Relaxed crystal structures

AgGaO2 (Pna21), relaxed in r2SCAN+rVV10:
{"group": "Pna2_1", "cell": {"a": 5.574, "b": 7.151, "c": 5.38}, "sites": [["Ag", "4a", 0.0383, 0.1108, 0], ["Ga", "4a", 0.0528, 0.6235, 0.0153], ["O", "4a", 0.0401, 0.5905, 0.3541], ["O", "4a", 0.1353, 0.1762, 0.4257]]}

Ag2TiO3 (C2/c), relaxed in r2SCAN+rVV10:
{"group": "C2/c", "cell": {"a": 16.516, "b": 7.708, "c": 4.977, "beta": 101.75}, "sites": [["Ag", "8f", 0.0987, 0.0934, 0.0619], ["Ag", "8f", 0.2506, 0.3724, 0.2295], ["Ti", "8f", 0.0781, 0.3781, 0.6038], ["O", "4e", 0, 0.4264, 0.25], ["O", "4e", 0, 0.767, 0.25], ["O", "8f", 0.1373, 0.1968, 0.5064], ["O", "8f", 0.1381, 0.4316, 0.9638]]}
